Relaxed structures: RuB

A uniaxial stress strained RuB along [11-20]. Positive strain is tensile. The atoms and the rest of the lattice relaxed, so that the only stress is the imposed one.

RuB (P-6m2), relaxed in OFR2 (VASP):
{"group": "P-6m2", "cell": {"a": 2.853, "c": 2.846}, "sites": [["B", "1b", 0, 0, 0.5], ["Ru", "1e", "2/3", "1/3", 0]]}

RuB (P-6m2), -1.6% uniaxial strain along [11-20], relaxed in r2SCAN (VASP):
{"group": "Amm2", "cell": {"a": 2.854, "b": 2.814, "c": 4.976}, "sites": [["B", "2b", 0.5, 0, 0.6674], ["Ru", "2a", 0, 0, 0.9992]]}

RuB (P-6m2), -1.6% uniaxial strain along [11-20], relaxed in PBEsol (VASP):
{"group": "Amm2", "cell": {"a": 2.848, "b": 2.795, "c": 4.943}, "sites": [["B", "2b", 0.5, 0, 0.6675], ["Ru", "2a", 0, 0, 0.9992]]}

RuB (P-6m2), -1.6% uniaxial strain along [11-20], relaxed in OFR2 (VASP):
{"group": "Amm2", "cell": {"a": 2.854, "b": 2.808, "c": 4.966}, "sites": [["B", "2b", 0.5, 0, 0.6674], ["Ru", "2a", 0, 0, 0.9992]]}

RuB (P-6m2), -1.6% uniaxial strain along [11-20], relaxed in optB88-vdW (SIESTA):
{"group": "Amm2", "cell": {"a": 2.875, "b": 2.832, "c": 5.009}, "sites": [["B", "2b", 0.5, 0, 0.6675], ["Ru", "2a", 0, 0, 0.9992]]}

RuB (P-6m2), -0.8% uniaxial strain along [11-20], relaxed in r2SCAN (VASP):
{"group": "Amm2", "cell": {"a": 2.85, "b": 2.836, "c": 4.964}, "sites": [["B", "2b", 0.5, 0, 0.667], ["Ru", "2a", 0, 0, 0.9996]]}

RuB (P-6m2), -0.8% uniaxial strain along [11-20], relaxed in PBEsol (VASP):
{"group": "Amm2", "cell": {"a": 2.844, "b": 2.817, "c": 4.931}, "sites": [["B", "2b", 0.5, 0, 0.6671], ["Ru", "2a", 0, 0, 0.9996]]}

RuB (P-6m2), -0.8% uniaxial strain along [11-20], relaxed in OFR2 (VASP):
{"group": "Amm2", "cell": {"a": 2.85, "b": 2.831, "c": 4.954}, "sites": [["B", "2b", 0.5, 0, 0.6671], ["Ru", "2a", 0, 0, 0.9996]]}

RuB (P-6m2), -0.8% uniaxial strain along [11-20], relaxed in optB88-vdW (SIESTA):
{"group": "Amm2", "cell": {"a": 2.871, "b": 2.855, "c": 4.997}, "sites": [["B", "2b", 0.5, 0, 0.6671], ["Ru", "2a", 0, 0, 0.9996]]}

RuB (P-6m2), +0.8% uniaxial strain along [11-20], relaxed in r2SCAN (VASP):
{"group": "Amm2", "cell": {"a": 2.843, "b": 2.882, "c": 4.941}, "sites": [["B", "2b", 0.5, 0, 0.3337], ["Ru", "2a", 0, 0, 0.9996]]}

RuB (P-6m2), +0.8% uniaxial strain along [11-20], relaxed in PBEsol (VASP):
{"group": "Amm2", "cell": {"a": 2.837, "b": 2.863, "c": 4.907}, "sites": [["B", "2b", 0.5, 0, 0.3338], ["Ru", "2a", 0, 0, 0.9996]]}

RuB (P-6m2), +0.8% uniaxial strain along [11-20], relaxed in OFR2 (VASP):
{"group": "Amm2", "cell": {"a": 2.843, "b": 2.876, "c": 4.93}, "sites": [["B", "2b", 0.5, 0, 0.3337], ["Ru", "2a", 0, 0, 0.9996]]}

RuB (P-6m2), +0.8% uniaxial strain along [11-20], relaxed in optB88-vdW (SIESTA):
{"group": "Amm2", "cell": {"a": 2.864, "b": 2.901, "c": 4.972}, "sites": [["B", "2b", 0.5, 0, 0.3338], ["Ru", "2a", 0, 0, 0.9996]]}

RuB (P-6m2), +1.6% uniaxial strain along [11-20], relaxed in r2SCAN (VASP):
{"group": "Amm2", "cell": {"a": 2.84, "b": 2.905, "c": 4.929}, "sites": [["B", "2b", 0.5, 0, 0.3341], ["Ru", "2a", 0, 0, 0.9992]]}

RuB (P-6m2), +1.6% uniaxial strain along [11-20], relaxed in PBEsol (VASP):
{"group": "Amm2", "cell": {"a": 2.833, "b": 2.885, "c": 4.895}, "sites": [["B", "2b", 0.5, 0, 0.3342], ["Ru", "2a", 0, 0, 0.9991]]}

RuB (P-6m2), +1.6% uniaxial strain along [11-20], relaxed in OFR2 (VASP):
{"group": "Amm2", "cell": {"a": 2.839, "b": 2.899, "c": 4.918}, "sites": [["B", "2b", 0.5, 0, 0.3341], ["Ru", "2a", 0, 0, 0.9992]]}

RuB (P-6m2), +1.6% uniaxial strain along [11-20], relaxed in optB88-vdW (SIESTA):
{"group": "Amm2", "cell": {"a": 2.861, "b": 2.924, "c": 4.959}, "sites": [["B", "2b", 0.5, 0, 0.3341], ["Ru", "2a", 0, 0, 0.9992]]}

RuB (P-6m2), +1.6% uniaxial strain along [11-20], other dimensions held, relaxed in r2SCAN (VASP):
{"group": "Amm2", "cell": {"a": 2.847, "b": 2.905, "c": 4.953}, "sites": [["B", "2b", 0.5, 0, 0.3339], ["Ru", "2a", 0, 0, 0.9994]]}

RuB (P-6m2), +1.6% uniaxial strain along [11-20], other dimensions held, relaxed in PBEsol (VASP):
{"group": "Amm2", "cell": {"a": 2.84, "b": 2.885, "c": 4.919}, "sites": [["B", "2b", 0.5, 0, 0.334], ["Ru", "2a", 0, 0, 0.9994]]}

RuB (P-6m2), +1.6% uniaxial strain along [11-20], other dimensions held, relaxed in OFR2 (VASP):
{"group": "Amm2", "cell": {"a": 2.846, "b": 2.899, "c": 4.942}, "sites": [["B", "2b", 0.5, 0, 0.3339], ["Ru", "2a", 0, 0, 0.9994]]}

RuB (P-6m2), +1.6% uniaxial strain along [11-20], other dimensions held, relaxed in optB88-vdW (SIESTA):
{"group": "Amm2", "cell": {"a": 2.868, "b": 2.924, "c": 4.985}, "sites": [["B", "2b", 0.5, 0, 0.3339], ["Ru", "2a", 0, 0, 0.9995]]}
